Relaxed structures from a DFT study of the etch step (*O)2Si(OH)2 + H3PO4(g) → (*O)Si(OH)2(OPO(OH)2) + *OH (H3PO4 breaking the Si-O back bond; once the site has reacted with 1 H2O) on α-cristobalite SiO2(101) with 4.9 single silanols per nm²

They can include metastable forms and reference structures, such as a clean host or a free molecule. Learned potentials proposed many of the starting structures, and made any amorphous part.

A slab (H21O69PSi32), relaxed in r2SCAN+rVV10 with the first 40 atoms held:
123
Lattice="12.8567 0 0 -2.0524 12.6918 0 0 0 27.5" pbc="T T F"
H 7.08 2.814 6
H 3.353 5.987 6
H -0.375 9.16 6
H 8.755 12.333 6
H 1.73 0.184 6.474
H 10.859 3.357 6.474
H 7.132 6.53 6.474
H 3.405 9.703 6.474
O 5.86 1.102 7.332
O 2.133 4.275 7.332
O 11.262 7.448 7.332
O 7.535 10.621 7.332
Si 6.589 2.542 7.355
Si 2.862 5.715 7.355
Si -0.866 8.888 7.355
Si 8.264 12.061 7.355
Si 2.254 0.295 7.843
O 9.267 0.518 7.773
Si 11.383 3.467 7.843
O 5.539 3.691 7.773
Si 7.656 6.64 7.843
O 1.812 6.864 7.773
Si 3.929 9.813 7.843
O 10.941 10.037 7.773
O 0 2.816 7.898
O 9.129 5.989 7.898
O 5.402 9.162 7.898
O 1.675 12.335 7.898
Si 5.232 0.017 8.345
O 2.383 1.84 8.29
Si 1.505 3.19 8.345
O 11.512 5.013 8.29
Si 10.634 6.363 8.345
O 7.785 8.186 8.29
Si 6.907 9.536 8.345
O 4.058 11.358 8.29
O 7.806 2.577 8.414
O 4.078 5.75 8.414
O 0.351 8.923 8.414
O 9.481 12.096 8.414
Si 5.375 4.894 8.846
Si 1.652 8.065 8.848
Si 9.103 1.719 8.861
O 10.408 2.669 8.868
O 6.68 5.844 8.862
O 2.951 9.025 8.859
Si 10.782 11.234 8.852
O -0.777 12.196 8.862
O 5.257 0.661 9.824
O 1.494 3.829 9.827
O 10.663 7.003 9.824
O 6.968 10.188 9.816
O 5.151 4.313 10.332
O 1.478 7.48 10.337
O 10.614 10.637 10.343
O 8.903 1.153 10.381
H 5.222 11.855 10.983
Si 4.556 0.539 11.273
O -0.042 2.289 11.302
Si 0.805 3.674 11.275
O 9.105 5.488 11.286
Si 9.985 6.844 11.276
O 5.568 8.473 11.254
Si 6.283 9.919 11.25
O 1.771 11.799 11.352
O 3.485 1.73 11.518
O 5.144 11.051 11.509
O -0.156 4.928 11.583
O 9.023 8.109 11.558
Si 9.364 1.479 11.909
Si 5.663 4.514 11.853
Si 1.978 7.75 11.854
Si 11.084 10.912 11.87
O 7.124 3.853 12.02
O 3.44 7.115 12.099
O -1.699 12.506 12.13
O 10.804 0.822 12.246
O 9.542 3.054 12.186
O 5.814 6.068 12.246
O 2.099 9.326 12.159
O -0.296 10.338 12.157
O 5.73 0.743 12.346
Si 12.376 1.161 12.374
O 1.959 3.658 12.41
Si 8.623 4.381 12.363
O 11.137 6.839 12.411
Si 4.992 7.45 12.378
O 7.419 10.027 12.396
Si 1.261 10.682 12.417
Si 3.305 2.817 12.715
Si 8.758 9.178 12.746
O 4.593 3.78 12.815
Si -0.363 6.032 12.764
O 0.911 7.03 12.827
O 10.017 10.193 12.85
O 8.313 0.803 12.953
Si 6.79 0.603 13.548
H 4.822 11.097 13.655
O 8.763 5.049 13.823
O 5.159 8.113 13.847
O -0.156 1.7 13.893
O 1.466 11.221 13.929
O 2.995 2.102 14.143
O 8.422 8.417 14.14
H 0.778 1.703 14.155
O -0.593 5.341 14.205
H 6.055 8.19 14.198
O 4.589 11.828 14.24
H 8.841 7.565 14.309
H 2.372 11.278 14.259
H 9.381 0.568 14.544
H 8.774 4.413 14.568
O 6.437 1.705 14.66
H 3.741 1.771 14.654
H 0.168 5.121 14.744
H 7.178 2.222 15.044
H 11.749 2.357 15.063
O 9.838 0.649 15.401
O 8.677 2.92 15.514
O 11.22 2.72 15.821
P 9.815 2.101 16.014
O 9.786 1.888 17.574
H 8.892 1.794 17.919

A slab (H21O69PSi32), relaxed in r2SCAN+rVV10 with the first 40 atoms held:
123
Lattice="12.8567 0 0 -2.0524 12.6918 0 0 0 27.5" pbc="T T F"
H 7.08 2.814 6
H 3.353 5.987 6
H -0.375 9.16 6
H 8.755 12.333 6
H 1.73 0.184 6.474
H 10.859 3.357 6.474
H 7.132 6.53 6.474
H 3.405 9.703 6.474
O 5.86 1.102 7.332
O 2.133 4.275 7.332
O 11.262 7.448 7.332
O 7.535 10.621 7.332
Si 6.589 2.542 7.355
Si 2.862 5.715 7.355
Si -0.866 8.888 7.355
Si 8.264 12.061 7.355
Si 2.254 0.295 7.843
O 9.267 0.518 7.773
Si 11.383 3.467 7.843
O 5.539 3.691 7.773
Si 7.656 6.64 7.843
O 1.812 6.864 7.773
Si 3.929 9.813 7.843
O 10.941 10.037 7.773
O 0 2.816 7.898
O 9.129 5.989 7.898
O 5.402 9.162 7.898
O 1.675 12.335 7.898
Si 5.232 0.017 8.345
O 2.383 1.84 8.29
Si 1.505 3.19 8.345
O 11.512 5.013 8.29
Si 10.634 6.363 8.345
O 7.785 8.186 8.29
Si 6.907 9.536 8.345
O 4.058 11.358 8.29
O 7.806 2.577 8.414
O 4.078 5.75 8.414
O 0.351 8.923 8.414
O 9.481 12.096 8.414
Si 5.382 4.895 8.848
Si 9.101 1.712 8.858
O 10.403 2.668 8.865
O 6.68 5.853 8.859
Si 1.649 8.064 8.853
O 2.952 9.02 8.86
Si 10.783 11.238 8.852
O -0.774 12.196 8.861
O 5.242 0.662 9.822
O 1.505 3.839 9.823
O 10.632 7.035 9.813
O 6.97 10.182 9.815
O 5.231 4.316 10.344
O 1.452 7.483 10.345
O 8.89 1.096 10.357
O 10.619 10.665 10.352
H 5.321 12.007 10.943
Si 6.227 10 11.232
Si 4.55 0.59 11.28
O -0.101 2.324 11.254
Si 0.787 3.678 11.255
O 9.044 5.592 11.315
Si 9.939 6.939 11.26
O 5.436 8.596 11.277
O 5.145 11.193 11.429
O 1.771 11.849 11.422
O 3.487 1.796 11.488
O -0.173 4.949 11.537
O 9.001 8.216 11.551
Si 9.349 1.499 11.873
Si 5.653 4.602 11.882
Si 1.916 7.762 11.876
Si 11.073 10.991 11.876
O 9.517 3.098 11.95
O 3.378 7.139 12.142
O -1.71 12.579 12.127
O 10.782 0.856 12.248
O 7.11 3.985 12.22
O 5.783 6.176 12.193
O 2.031 9.34 12.162
O -0.324 10.4 12.197
O 5.73 0.849 12.334
Si 8.657 4.407 12.339
Si 12.353 1.232 12.387
O 1.911 3.651 12.418
O 11.104 6.911 12.384
Si 4.923 7.527 12.389
O 7.351 10.086 12.397
Si 1.24 10.718 12.459
Si 3.297 2.862 12.708
Si -0.428 6.035 12.712
Si 8.72 9.292 12.736
O 4.535 3.895 12.796
O 0.843 7.023 12.844
O 8.288 0.909 12.947
O 9.977 10.3 12.851
Si 6.77 0.678 13.547
H 4.907 11.162 13.665
O -0.179 1.839 13.857
O 9.02 4.851 13.875
O 5.105 8.156 13.87
H 9.945 5.13 14.003
O 1.452 11.2 13.985
O 3.107 2.121 14.137
O -0.841 5.284 14.1
O 8.394 8.558 14.148
H 0.703 1.682 14.215
H 5.997 8.217 14.23
O 4.605 11.89 14.218
H -0.462 4.423 14.311
H 2.358 11.312 14.301
H 9.674 0.147 14.439
H 3.915 1.937 14.632
H 9.097 8.11 14.621
O 6.353 1.765 14.654
H 9.435 3.375 14.903
O 10.088 2.667 15.076
O 10.017 0.2 15.344
H 6.937 1.794 15.451
P 9.621 1.537 16.068
O 8.225 1.688 16.521
O 10.662 1.521 17.254
H 10.236 1.738 18.09

A slab (H21O69PSi32), relaxed in r2SCAN+rVV10 with the first 40 atoms held:
123
Lattice="12.8567 0 0 -2.0524 12.6918 0 0 0 27.5" pbc="T T F"
H 7.08 2.814 6
H 3.353 5.987 6
H -0.375 9.16 6
H 8.755 12.333 6
H 1.73 0.184 6.474
H 10.859 3.357 6.474
H 7.132 6.53 6.474
H 3.405 9.703 6.474
O 5.86 1.102 7.332
O 2.133 4.275 7.332
O 11.262 7.448 7.332
O 7.535 10.621 7.332
Si 6.589 2.542 7.355
Si 2.862 5.715 7.355
Si -0.866 8.888 7.355
Si 8.264 12.061 7.355
Si 2.254 0.295 7.843
O 9.267 0.518 7.773
Si 11.383 3.467 7.843
O 5.539 3.691 7.773
Si 7.656 6.64 7.843
O 1.812 6.864 7.773
Si 3.929 9.813 7.843
O 10.941 10.037 7.773
O 0 2.816 7.898
O 9.129 5.989 7.898
O 5.402 9.162 7.898
O 1.675 12.335 7.898
Si 5.232 0.017 8.345
O 2.383 1.84 8.29
Si 1.505 3.19 8.345
O 11.512 5.013 8.29
Si 10.634 6.363 8.345
O 7.785 8.186 8.29
Si 6.907 9.536 8.345
O 4.058 11.358 8.29
O 7.806 2.577 8.414
O 4.078 5.75 8.414
O 0.351 8.923 8.414
O 9.481 12.096 8.414
Si 9.099 1.713 8.847
Si 5.378 4.891 8.848
Si 10.778 11.236 8.846
O 10.405 2.667 8.867
O 6.68 5.848 8.863
Si 1.651 8.065 8.853
O 2.954 9.022 8.862
O -0.776 12.193 8.864
O 5.247 0.65 9.827
O 1.56 3.85 9.82
O 10.669 7.027 9.814
O 6.919 10.189 9.824
O 8.891 1.099 10.338
O 5.202 4.29 10.335
O 10.56 10.641 10.329
O 1.485 7.488 10.352
Si 4.619 0.463 11.299
O 0.265 2.195 11.335
Si 0.98 3.641 11.306
O 9.255 5.451 11.327
Si 10.066 6.847 11.295
O 5.632 8.468 11.348
Si 6.352 9.909 11.304
O 1.855 11.707 11.384
O 3.538 1.633 11.614
O 9.074 8.063 11.646
O -0.068 4.816 11.653
O 5.183 10.978 11.724
H 5.3 11.939 11.674
O 11.038 0.704 11.83
Si 9.581 1.389 11.77
Si 5.781 4.451 11.838
Si -1.679 10.825 11.813
Si 2.046 7.69 11.861
O -0.23 10.129 11.894
O 9.744 2.977 12.023
O 7.266 3.823 11.962
O 3.517 7.044 12.022
O -1.472 12.397 12.146
O 5.902 6.005 12.247
O 5.874 0.622 12.314
Si 12.545 1.034 12.285
Si 8.782 4.253 12.289
O 2.171 9.249 12.255
O 2.155 3.698 12.419
O 11.269 6.841 12.371
Si 5.057 7.367 12.397
O 7.547 10.041 12.375
Si 1.249 10.579 12.379
Si 3.435 2.77 12.772
O 4.779 3.664 12.828
Si -0.286 5.977 12.768
Si 8.86 9.187 12.803
O 8.69 0.725 12.945
O 1.024 6.916 12.853
O 10.155 10.152 12.865
H 4.668 10.786 13.211
H 5.671 0.611 13.269
O 12.502 1.512 13.853
O 8.86 4.661 13.869
O 5.299 7.866 13.92
O 1.137 11.12 13.893
O 3.124 2.111 14.223
H 9.714 4.947 14.218
O -0.672 5.332 14.211
H 4.907 8.705 14.199
O 4.421 10.559 14.166
H 0.474 1.442 14.341
O 8.653 8.534 14.264
H 1.831 11.693 14.26
Si 8.587 1.026 14.545
H 7.783 8.167 14.453
H -0.034 4.758 14.64
H 3.826 1.616 14.664
H 10.868 1.166 14.763
H 7.97 3.165 14.759
O 5.273 0.001 14.897
O 7.623 2.269 14.885
O 10.026 1.127 15.243
P 4.347 11.756 15.17
O 5.749 12.41 15.187
O 4.231 11.035 16.56
H 3.408 11.236 17.017

A slab (H21O69PSi32), relaxed in r2SCAN+rVV10 with the first 40 atoms held:
123
Lattice="12.8567 0 0 -2.0524 12.6918 0 0 0 27.5" pbc="T T F"
H 7.08 2.814 6
H 3.353 5.987 6
H -0.375 9.16 6
H 8.755 12.333 6
H 1.73 0.184 6.474
H 10.859 3.357 6.474
H 7.132 6.53 6.474
H 3.405 9.703 6.474
O 5.86 1.102 7.332
O 2.133 4.275 7.332
O 11.262 7.448 7.332
O 7.535 10.621 7.332
Si 6.589 2.542 7.355
Si 2.862 5.715 7.355
Si -0.866 8.888 7.355
Si 8.264 12.061 7.355
Si 2.254 0.295 7.843
O 9.267 0.518 7.773
Si 11.383 3.467 7.843
O 5.539 3.691 7.773
Si 7.656 6.64 7.843
O 1.812 6.864 7.773
Si 3.929 9.813 7.843
O 10.941 10.037 7.773
O 0 2.816 7.898
O 9.129 5.989 7.898
O 5.402 9.162 7.898
O 1.675 12.335 7.898
Si 5.232 0.017 8.345
O 2.383 1.84 8.29
Si 1.505 3.19 8.345
O 11.512 5.013 8.29
Si 10.634 6.363 8.345
O 7.785 8.186 8.29
Si 6.907 9.536 8.345
O 4.058 11.358 8.29
O 7.806 2.577 8.414
O 4.078 5.75 8.414
O 0.351 8.923 8.414
O 9.481 12.096 8.414
Si 9.101 1.721 8.823
O 10.407 2.673 8.869
Si 5.381 4.891 8.856
O 6.684 5.845 8.864
Si 1.65 8.063 8.858
O 2.951 9.02 8.862
Si 10.776 11.239 8.85
O -0.775 12.193 8.865
O 1.531 3.864 9.806
O 10.664 7.007 9.824
O 6.952 10.168 9.825
O 5.238 0.591 9.875
O 8.841 1.092 10.276
O 10.555 10.676 10.344
O 5.247 4.299 10.36
O 1.468 7.473 10.352
O 5.587 8.394 11.197
Si 0.987 3.619 11.293
O 9.367 5.28 11.291
Si 10.061 6.743 11.289
Si 6.297 9.846 11.266
Si 4.653 0.431 11.376
O 0.419 2.118 11.395
O 1.858 11.703 11.521
O 11.088 0.688 11.621
Si 9.574 1.233 11.694
O 3.594 1.642 11.665
O -0.132 4.722 11.662
O 9.003 7.89 11.672
O 5.17 10.932 11.672
Si -1.722 10.805 11.849
Si 5.803 4.484 11.875
Si 2.008 7.651 11.875
O -0.261 10.137 11.911
H 5.55 11.81 11.866
O 3.482 7.015 12.036
O 9.657 2.787 12.143
O 7.28 3.862 12.084
Si 12.503 1.033 12.303
O 2.212 3.803 12.333
Si 8.838 4.158 12.326
O 5.889 6.035 12.282
Si 5.018 7.397 12.345
O 2.107 9.201 12.29
O -1.564 12.349 12.322
O 11.251 6.802 12.382
O 7.477 9.889 12.376
O 5.826 0.597 12.497
Si 1.212 10.541 12.458
O 8.722 0.275 12.668
Si 3.442 2.842 12.742
Si -0.32 5.902 12.761
O 0.993 6.828 12.843
Si 8.802 9.069 12.772
O 10.106 10.022 12.823
O 4.809 3.677 12.866
H 9.047 0.294 13.599
H 4.952 10.988 13.657
O 12.367 1.686 13.792
O 5.139 8.088 13.805
O 9.099 4.683 13.868
O 1.067 10.992 13.991
Si 6.142 0.313 14.066
H 10.032 4.881 14.068
O 3.114 2.268 14.246
O -0.756 5.233 14.19
H 6.014 8.154 14.202
O 8.464 8.456 14.24
H 11.601 1.439 14.333
H 2.203 1.999 14.407
H 1.691 11.606 14.419
O 4.81 11.603 14.392
H -0.293 4.438 14.471
O 7.094 1.546 14.621
H 9.148 7.979 14.713
O 4.773 0.299 14.938
H 4.18 1.073 14.857
O 9.561 1.077 14.999
H 8.596 3.764 15.21
P 8.328 1.665 15.587
O 8.397 3.166 15.974
H 8.112 0.074 16.993
O 7.915 1.017 16.961

A slab (H21O69PSi32), relaxed in r2SCAN+rVV10 with the first 40 atoms held:
123
Lattice="12.8567 0 0 -2.0524 12.6918 0 0 0 27.5" pbc="T T F"
H 7.08 2.814 6
H 3.353 5.987 6
H -0.375 9.16 6
H 8.755 12.333 6
H 1.73 0.184 6.474
H 10.859 3.357 6.474
H 7.132 6.53 6.474
H 3.405 9.703 6.474
O 5.86 1.102 7.332
O 2.133 4.275 7.332
O 11.262 7.448 7.332
O 7.535 10.621 7.332
Si 6.589 2.542 7.355
Si 2.862 5.715 7.355
Si -0.866 8.888 7.355
Si 8.264 12.061 7.355
Si 2.254 0.295 7.843
O 9.267 0.518 7.773
Si 11.383 3.467 7.843
O 5.539 3.691 7.773
Si 7.656 6.64 7.843
O 1.812 6.864 7.773
Si 3.929 9.813 7.843
O 10.941 10.037 7.773
O 0 2.816 7.898
O 9.129 5.989 7.898
O 5.402 9.162 7.898
O 1.675 12.335 7.898
Si 5.232 0.017 8.345
O 2.383 1.84 8.29
Si 1.505 3.19 8.345
O 11.512 5.013 8.29
Si 10.634 6.363 8.345
O 7.785 8.186 8.29
Si 6.907 9.536 8.345
O 4.058 11.358 8.29
O 7.806 2.577 8.414
O 4.078 5.75 8.414
O 0.351 8.923 8.414
O 9.481 12.096 8.414
Si 9.101 1.72 8.824
O 10.407 2.673 8.869
Si 5.381 4.891 8.856
O 6.684 5.845 8.864
Si 1.649 8.063 8.858
O 2.951 9.019 8.862
Si 10.776 11.239 8.85
O -0.774 12.193 8.865
O 1.533 3.863 9.806
O 10.665 7.01 9.822
O 6.956 10.165 9.826
O 5.239 0.588 9.877
O 8.842 1.091 10.278
O 10.553 10.679 10.344
O 5.245 4.3 10.36
O 1.463 7.473 10.351
O 5.579 8.397 11.2
Si 0.977 3.619 11.289
O 9.35 5.29 11.278
Si 10.053 6.751 11.284
Si 6.294 9.846 11.264
Si 4.645 0.435 11.377
O 0.399 2.122 11.384
O 1.853 11.705 11.527
O 11.075 0.685 11.647
O 3.582 1.647 11.649
Si 9.564 1.24 11.701
O -0.14 4.727 11.65
O 9 7.903 11.665
O 5.168 10.94 11.653
Si -1.726 10.812 11.85
Si 5.794 4.487 11.876
Si 2 7.652 11.875
O -0.267 10.14 11.913
H 5.552 11.817 11.853
O 3.473 7.013 12.034
O 9.65 2.798 12.134
O 7.271 3.866 12.09
Si 12.498 1.038 12.307
O 2.195 3.796 12.339
Si 8.831 4.169 12.317
O 5.88 6.038 12.283
Si 5.008 7.4 12.347
O 2.101 9.201 12.289
O -1.566 12.356 12.321
O 11.24 6.799 12.383
O 7.468 9.891 12.379
O 5.802 0.614 12.513
Si 1.207 10.541 12.461
O 8.699 0.289 12.674
Si 3.433 2.839 12.736
Si -0.329 5.901 12.756
O 0.982 6.83 12.841
Si 8.797 9.076 12.773
O 10.098 10.033 12.824
O 4.795 3.68 12.864
H 9.038 0.282 13.597
H 4.895 10.971 13.574
O 12.377 1.699 13.795
O 5.113 8.089 13.807
O 9.099 4.701 13.855
O 1.056 10.989 13.994
Si 6.125 0.282 14.072
H 10.033 4.895 14.055
O 3.11 2.251 14.236
O -0.76 5.22 14.181
H 5.983 8.192 14.208
O 8.466 8.455 14.237
H 11.613 1.456 14.341
O 4.75 11.546 14.34
H 2.198 1.984 14.395
H -0.315 4.406 14.437
H 1.689 11.585 14.433
O 7.083 1.498 14.661
H 9.163 8.019 14.729
H 4.167 1.057 14.852
O 4.765 0.29 14.964
O 9.583 1.122 14.997
H 8.583 3.787 15.164
P 8.341 1.674 15.583
O 8.362 3.194 15.929
O 8.027 0.971 16.954
H 7.221 1.279 17.383
